Relaxed structures: Pnma SrV2O6(001) on Cmcm Al2TiO5(010)

1 cell of SrV2O6(001) on 1 of Al2TiO5(010), with [010] along [100]; the film is strained by −0.2% and −1.5% in the plane and +1.6% along its normal. The learned potential PET-MAD placed the film on the substrate, for up to three pairs of terminations. DFT then relaxed up to 6 Å on each side of the interface, with the rest of the substrate held and the rest of the film rigid, and the same atoms of each slab alone.

The interface (16 Al, 76 O, 6 Sr, 8 Ti and 12 V atoms), relaxed in r2SCAN+rVV10:
118
Lattice="3.5901 0 0 0 9.6411 0 0 0 50.4" pbc="T T F"
O 3.589 0.972 6.745
O 3.586 3.851 6.741
Ti 3.589 2.413 7.766
Al 3.589 5.256 7.818
Al 0 9.207 7.822
O 1.794 5.519 8.012
O 1.795 8.951 8.016
O 3.589 7.234 8.467
O 1.794 2.412 8.703
O 3.589 0.617 9.328
O 3.589 4.205 9.325
Ti 1.794 7.231 9.286
Al 1.793 0.648 9.698
Al 1.793 4.171 9.697
O 1.794 5.931 10.559
O 1.793 8.529 10.56
O 1.794 1.138 11.433
O 1.794 3.681 11.432
Al 1.795 5.361 12.307
Al 1.795 9.101 12.307
Ti 1.795 2.41 12.723
O 0 5.46 12.744
O 0 9.002 12.744
O 1.795 7.231 13.185
O 0 2.41 13.473
O 1.795 0.639 13.914
O 1.795 4.182 13.914
Ti 0 7.231 13.935
Al 0 0.54 14.351
Al 0 4.28 14.351
O 0 5.948 15.246
O 0 8.514 15.246
O 0 1.127 16.076
O 0 3.693 16.076
Al 0 5.361 16.971
Al 0 9.101 16.971
Ti 0 2.41 17.386
O 1.795 5.46 17.407
O 1.795 9.002 17.407
O 0 7.231 17.849
O 1.795 2.41 18.136
O 0 0.639 18.578
O 0 4.182 18.578
Ti 1.795 7.231 18.599
Al 1.795 0.54 19.015
Al 1.795 4.28 19.015
O 1.765 5.954 19.901
O 1.821 8.506 19.912
O 1.793 3.685 20.719
O 1.802 1.107 20.763
Al 1.747 5.382 21.629
Al 1.84 9.056 21.647
Ti 1.792 2.42 22.024
O 3.542 5.486 22.041
O 0.043 9.042 22.087
O 1.81 7.245 22.592
O 0 2.44 22.782
O 1.703 4.215 23.169
O 1.874 0.712 23.351
Ti 0.025 7.177 23.386
Al 0.092 0.496 23.691
Al 3.47 4.24 23.657
O 0.043 5.796 24.617
O 0.137 8.532 24.563
O 2.576 3.365 25.264
O 0.323 1.327 25.462
V 2.1 1.874 25.997
O 2.103 9.514 26.3
Sr 2.044 5.611 26.595
V 0.316 8.999 26.679
O 0.303 7.378 26.834
O 2.007 2.257 27.537
O 0.257 4.555 28.087
O 0.279 9.586 28.247
O 2.077 7.035 28.705
V 0.264 4.269 29.711
Sr 2.066 0.764 29.813
O 0.267 2.628 29.963
O 2.062 4.606 30.191
V 2.067 6.664 30.261
O 0.27 6.149 30.556
O 2.065 8.135 31.086
O 0.268 0.537 31.697
O 2.064 2.494 32.246
V 0.269 1.984 32.56
O 0.27 4.026 32.566
O 2.066 6.007 32.743
Sr 0.269 7.894 32.916
V 2.065 4.383 33.054
O 0.27 1.661 34.145
O 2.065 8.941 34.454
O 2.065 4.117 34.689
O 0.269 6.472 35.003
V 2.064 9.202 36.09
Sr 0.27 3.074 36.231
O 2.067 1.182 36.407
V 0.27 6.801 36.587
O 0.27 8.845 36.576
O 2.065 7.312 36.899
O 0.27 5.36 37.458
O 2.067 3.313 38.059
O 0.27 1.348 38.586
V 2.063 1.851 38.893
O 2.065 9.448 38.931
O 0.27 7.463 39.146
Sr 2.066 5.573 39.332
V 0.268 9.097 39.406
O 2.068 2.221 40.458
O 0.272 4.506 40.889
O 0.27 9.43 41.025
O 2.068 7.013 41.37
Sr 2.063 0.826 42.478
V 0.274 4.259 42.521
O 0.269 2.595 42.895
O 2.063 4.609 42.965
V 2.066 6.744 42.965
O 0.268 6.145 43.29
O 2.067 8.245 43.664

The strained slab of Pnma SrV2O6(001) alone (36 O, 6 Sr and 12 V atoms), relaxed in r2SCAN+rVV10:
54
Lattice="3.5901 0 0 0 9.6411 0 0 0 32" pbc="T T F"
O 2.066 3.412 6.915
O 0.27 1.312 7.295
V 2.065 1.916 7.625
O 2.065 9.416 7.612
O 0.27 7.4 7.698
Sr 2.065 5.636 8.081
V 0.27 9.065 8.068
O 2.065 2.183 9.22
O 0.27 4.589 9.545
O 0.27 9.305 9.699
O 2.065 7.034 10.107
Sr 2.065 0.734 11.24
V 0.27 4.264 11.165
O 0.27 2.631 11.436
O 2.065 4.618 11.646
V 2.065 6.664 11.672
O 0.27 6.165 11.978
O 2.066 8.124 12.511
O 0.269 0.526 13.122
O 2.065 2.483 13.671
V 0.27 1.973 13.985
O 0.27 4.015 13.991
O 2.066 5.996 14.168
Sr 0.27 7.883 14.341
V 2.065 4.372 14.479
O 0.27 1.65 15.57
O 2.065 8.93 15.879
O 2.066 4.106 16.114
O 0.27 6.461 16.428
V 2.065 9.191 17.515
Sr 0.271 3.063 17.656
O 2.068 1.171 17.832
V 0.271 6.791 18.012
O 0.271 8.835 18.001
O 2.066 7.301 18.324
O 0.271 5.349 18.884
O 2.067 3.302 19.484
O 0.271 1.337 20.011
V 2.064 1.84 20.318
O 2.065 9.437 20.356
O 0.27 7.452 20.571
Sr 2.066 5.562 20.757
V 0.268 9.086 20.831
O 2.069 2.211 21.883
O 0.273 4.496 22.314
O 0.271 9.419 22.45
O 2.068 7.003 22.795
Sr 2.064 0.815 23.903
V 0.274 4.248 23.946
O 0.27 2.584 24.32
O 2.064 4.598 24.39
V 2.067 6.733 24.39
O 0.269 6.134 24.715
O 2.068 8.234 25.089
